Relaxed structures: P42/nmc HfO2(100) on P3121 AlAsO4(01-12)

4 cells of HfO2(100) on 1 of AlAsO4(01-12), with [001] along [2-1-10]; the film is strained by −1.0% and −3.8% in the plane and +1.5% along its normal. The learned potential PET-MAD placed the film on the substrate, for up to three pairs of terminations. DFT then relaxed up to 6 Å on each side of the interface, with the rest of the substrate held and the rest of the film rigid, and the same atoms of each slab alone.

The interface (18 Al, 18 As, 44 Hf and 160 O atoms), relaxed in r2SCAN+rVV10:
240
Lattice="4.9585 0 0 0 14.1191 0 0 0 53.76" pbc="T T F"
O 3.459 9.316 6.957
O 2.095 3.025 7.423
O 4.76 0.698 7.862
O 4.281 5.431 7.851
O 1.508 7.55 7.875
As 2.613 8.801 8.23
Al 0.727 2.214 8.341
As 3.171 4.163 8.258
O 2.534 13.107 8.407
Al 0.78 6.212 8.714
O 0.008 12.183 8.719
As 4.095 13.603 8.815
O 4.285 3.105 8.959
O 1.782 10.094 9.048
O 1.953 4.907 9.121
Al 1.63 11.778 9.14
O 3.569 8.296 9.58
O 1.459 1.613 9.81
O 0.967 6.855 10.365
O 3.972 13.967 10.47
O 1.796 12.07 11.109
Al 3.614 8.933 11.193
O 4.242 5.036 11.278
As 1.125 1.987 11.408
O 4.547 10.475 11.517
Al 2.819 13.523 11.706
O 4.486 2.2 11.847
O 1.927 3.401 11.786
As 0.222 6.349 11.754
O 2.071 9.417 11.906
Al 3.6 3.691 12.144
As 1.114 10.758 12.135
O 1.722 0.654 12.226
O 4.238 7.649 12.21
O 1.236 5.972 13.048
O 3.72 13.052 13.121
O 3.716 4.123 13.84
O 1.241 11.162 13.766
O 1.759 2.447 14.677
Al 1.12 6.404 14.744
O 4.201 9.442 14.662
As 3.593 13.457 14.753
O 4.437 0.767 15.049
As 2.731 3.742 15.148
O 2.001 7.886 15.071
Al 0.239 10.801 15.148
O 4.437 6.716 15.248
O 2.001 13.716 15.226
As 3.593 8.146 15.543
Al 1.12 1.079 15.552
O 1.759 5.036 15.619
O 4.201 12.161 15.634
O 3.716 3.36 16.456
O 1.241 10.44 16.53
O 1.236 1.511 17.248
O 3.72 8.55 17.175
O 1.722 6.83 18.07
O 4.238 13.954 18.086
Al 3.6 3.792 18.152
As 1.114 10.845 18.162
O 4.48 5.274 18.479
O 1.958 12.274 18.457
As 0.252 1.13 18.557
Al 2.718 8.189 18.557
O 4.48 11.104 18.634
O 1.958 4.104 18.656
O 4.238 2.424 19.027
As 1.114 5.533 18.951
O 1.722 9.549 19.043
Al 3.6 12.586 18.961
O 1.236 0.748 19.865
O 3.72 7.828 19.938
O 1.241 5.938 20.583
O 3.716 13.018 20.657
O 4.261 4.222 21.497
O 1.71 11.365 21.476
Al 1.159 1.199 21.557
As 3.59 8.229 21.56
O 2.05 2.675 21.895
O 4.43 9.649 21.869
As 2.715 12.629 21.932
Al 0.265 5.599 22.019
O 1.996 8.488 21.995
O 4.475 1.502 22.051
Al 1.121 9.964 22.345
As 3.642 2.927 22.36
O 4.183 6.943 22.444
O 1.804 13.946 22.436
O 3.731 12.184 23.179
O 1.067 5.296 23.556
O 3.768 3.337 23.968
O 1.31 10.328 24.053
Al 3.697 12.723 24.828
O 4.206 8.779 24.966
O 4.637 0.056 25.08
O 1.903 1.597 25.21
As 1.342 5.597 25.178
O 2.304 6.956 25.3
As 0.299 10.043 25.352
O 2.086 12.982 25.407
Al 3.063 2.888 25.506
As 1.184 0.226 25.802
O 4.405 11.436 25.756
O 2.04 4.287 25.908
O 4.923 6.034 26.131
Al 3.777 7.474 26.06
O 4.291 2.542 26.64
O 1.071 9.576 26.748
O 1.023 0.176 27.481
O 3.86 7.795 27.783
Hf 4.679 2.711 28.521
O 1.063 4.356 28.53
O 3.581 4.407 28.514
O 3.771 11.327 28.532
Hf 4.88 6.074 28.647
Hf 0.109 9.621 28.609
O 1.22 11.404 28.726
Hf 4.849 13.043 28.747
O 3.782 0.759 28.782
O 1.195 7.772 28.761
O 1.172 2.333 30.135
Hf 2.313 4.303 30.123
O 3.605 9.421 30.19
Hf 2.525 11.254 30.224
O 3.561 6.179 30.252
O 1.119 13.441 30.291
Hf 2.337 7.805 30.412
Hf 2.647 0.816 30.496
O 3.637 2.707 30.455
O 1.044 5.992 30.45
O 1.112 9.616 30.459
O 3.613 13.005 30.485
O 3.952 0.784 32.134
O 1.528 4.183 32.129
O 1.517 11.469 32.14
Hf 0.096 2.583 32.163
O 1.439 7.815 32.225
O 3.904 7.834 32.234
Hf 0.037 9.578 32.249
O 3.977 11.292 32.222
Hf 0.103 13.101 32.178
O 1.472 0.807 32.264
O 3.994 4.342 32.32
Hf 0.014 6.057 32.258
Hf 2.53 0.773 34.012
O 1.093 2.538 34.012
O 3.588 2.539 34.014
Hf 2.53 4.303 34.012
O 1.093 6.068 34.012
O 3.588 6.068 34.014
Hf 2.53 7.833 34.012
O 1.093 9.598 34.012
O 3.588 9.598 34.014
Hf 2.53 11.362 34.012
O 1.093 13.127 34.012
O 3.588 13.128 34.014
O 1.499 0.765 35.822
O 3.963 0.768 35.823
Hf 0.063 2.534 35.821
O 1.499 4.295 35.822
O 3.963 4.298 35.823
Hf 0.063 6.064 35.821
O 1.499 7.825 35.822
O 3.963 7.828 35.823
Hf 0.063 9.593 35.821
O 1.499 11.354 35.822
O 3.963 11.357 35.823
Hf 0.063 13.123 35.821
Hf 2.53 0.773 37.631
O 1.093 2.538 37.63
O 3.588 2.539 37.633
Hf 2.53 4.303 37.631
O 1.093 6.068 37.63
O 3.588 6.068 37.633
Hf 2.53 7.833 37.631
O 1.093 9.598 37.63
O 3.588 9.598 37.633
Hf 2.53 11.362 37.631
O 1.093 13.127 37.63
O 3.588 13.128 37.633
O 1.499 0.765 39.44
O 3.963 0.768 39.441
Hf 0.063 2.534 39.44
O 1.499 4.295 39.44
O 3.963 4.298 39.441
Hf 0.063 6.064 39.44
O 1.499 7.825 39.44
O 3.963 7.828 39.441
Hf 0.063 9.593 39.44
O 1.499 11.354 39.44
O 3.963 11.357 39.441
Hf 0.063 13.123 39.44
Hf 2.53 0.773 41.249
O 1.093 2.538 41.248
Hf 2.53 4.303 41.249
O 1.093 6.068 41.248
Hf 2.53 7.833 41.249
O 1.093 9.598 41.248
Hf 2.53 11.362 41.249
O 1.093 13.127 41.248
O 3.588 2.539 41.251
O 3.588 6.068 41.251
O 3.588 9.598 41.251
O 3.588 13.128 41.251
O 3.988 0.773 42.984
Hf 0.022 2.538 42.968
O 3.988 4.303 42.984
Hf 0.022 6.068 42.968
O 3.988 7.833 42.984
Hf 0.022 9.598 42.968
O 3.988 11.363 42.984
Hf 0.022 13.128 42.968
O 1.522 0.773 43.103
O 1.522 4.303 43.103
O 1.522 7.833 43.103
O 1.522 11.363 43.103
O 0.917 2.538 44.889
O 3.388 2.538 44.911
O 0.917 6.067 44.889
O 3.388 6.068 44.911
O 0.917 9.597 44.889
O 3.388 9.598 44.911
O 0.917 13.127 44.889
O 3.388 13.128 44.911
Hf 2.223 0.773 45.127
Hf 2.223 4.302 45.127
Hf 2.223 7.832 45.127
Hf 2.223 11.362 45.127
Hf 4.667 2.539 46.488
Hf 4.667 6.069 46.488
Hf 4.667 9.599 46.488
Hf 4.667 13.129 46.488
O 0.975 0.773 46.737
O 0.975 4.303 46.737
O 0.975 7.833 46.737
O 0.975 11.363 46.737
O 3.535 0.773 46.806
O 3.535 4.303 46.806
O 3.535 7.833 46.806
O 3.535 11.363 46.806

The strained slab of P42/nmc HfO2(100) alone (44 Hf and 88 O atoms), relaxed in r2SCAN+rVV10:
132
Lattice="4.9585 0 0 0 14.1191 0 0 0 32" pbc="T T F"
O 3.532 0.77 6.842
O 3.532 4.299 6.842
O 3.532 7.83 6.842
O 3.531 11.359 6.842
O 0.975 0.769 6.897
O 0.975 4.3 6.898
O 0.974 7.829 6.897
O 0.975 11.36 6.898
Hf 4.668 2.535 7.149
Hf 4.669 6.064 7.149
Hf 4.668 9.594 7.148
Hf 4.668 13.124 7.148
Hf 2.228 0.77 8.508
Hf 2.228 4.299 8.509
Hf 2.227 7.829 8.508
Hf 2.227 11.359 8.508
O 0.924 2.534 8.74
O 3.396 2.534 8.732
O 0.924 6.064 8.74
O 3.396 6.064 8.732
O 0.924 9.594 8.74
O 3.396 9.594 8.732
O 0.924 13.124 8.74
O 3.396 13.124 8.732
O 1.517 0.77 10.532
O 1.517 4.299 10.532
O 1.517 7.829 10.532
O 1.517 11.359 10.532
O 3.983 0.77 10.644
O 3.983 4.3 10.644
O 3.983 7.829 10.645
O 3.984 11.359 10.645
Hf 0.021 2.535 10.655
Hf 0.021 6.064 10.655
Hf 0.021 9.594 10.655
Hf 0.021 13.124 10.655
Hf 2.528 0.77 12.382
O 1.091 2.535 12.382
O 3.586 2.535 12.384
Hf 2.528 4.3 12.382
O 1.091 6.064 12.382
O 3.586 6.065 12.384
Hf 2.528 7.829 12.382
O 1.091 9.594 12.382
O 3.586 9.595 12.384
Hf 2.528 11.359 12.382
O 1.091 13.124 12.382
O 3.586 13.125 12.384
O 1.498 0.762 14.191
O 3.961 0.765 14.192
Hf 0.061 2.531 14.191
O 1.498 4.292 14.191
O 3.961 4.295 14.192
Hf 0.061 6.06 14.191
O 1.498 7.821 14.191
O 3.961 7.824 14.192
Hf 0.061 9.59 14.191
O 1.498 11.351 14.191
O 3.961 11.354 14.192
Hf 0.061 13.12 14.191
Hf 2.528 0.77 16
O 1.091 2.535 16
O 3.586 2.535 16.002
Hf 2.528 4.3 16
O 1.091 6.064 16
O 3.586 6.065 16.002
Hf 2.528 7.829 16
O 1.091 9.594 16
O 3.586 9.595 16.002
Hf 2.528 11.359 16
O 1.091 13.124 16
O 3.586 13.125 16.002
O 1.498 0.762 17.809
O 3.961 0.765 17.811
Hf 0.061 2.531 17.809
O 1.498 4.292 17.809
O 3.961 4.295 17.811
Hf 0.061 6.06 17.809
O 1.498 7.821 17.809
O 3.961 7.824 17.811
Hf 0.061 9.59 17.809
O 1.498 11.351 17.809
O 3.961 11.354 17.811
Hf 0.061 13.12 17.809
Hf 2.528 0.77 19.619
O 1.091 2.535 19.618
O 3.586 2.535 19.62
Hf 2.528 4.3 19.619
O 1.091 6.064 19.618
O 3.586 6.065 19.62
Hf 2.528 7.829 19.619
O 1.091 9.594 19.618
O 3.586 9.595 19.62
Hf 2.528 11.359 19.619
O 1.091 13.124 19.618
O 3.586 13.125 19.62
Hf 0.021 2.535 21.338
Hf 0.021 6.065 21.338
Hf 0.021 9.595 21.338
Hf 0.021 13.124 21.338
O 3.986 0.77 21.353
O 3.986 4.3 21.353
O 3.986 7.83 21.353
O 3.986 11.36 21.353
O 1.521 0.77 21.472
O 1.521 4.3 21.472
O 1.521 7.83 21.472
O 1.521 11.36 21.472
O 0.916 2.534 23.259
O 3.386 2.535 23.281
O 0.916 6.064 23.259
O 3.386 6.065 23.281
O 0.916 9.594 23.259
O 3.386 9.594 23.281
O 0.916 13.124 23.259
O 3.386 13.124 23.281
Hf 2.221 0.769 23.496
Hf 2.221 4.299 23.496
Hf 2.221 7.829 23.496
Hf 2.221 11.359 23.496
Hf 4.665 2.536 24.858
Hf 4.665 6.066 24.858
Hf 4.665 9.595 24.858
Hf 4.665 13.125 24.858
O 0.973 0.77 25.107
O 0.973 4.3 25.107
O 0.973 7.83 25.107
O 0.973 11.359 25.107
O 3.533 0.77 25.176
O 3.533 4.3 25.176
O 3.533 7.83 25.176
O 3.533 11.36 25.176
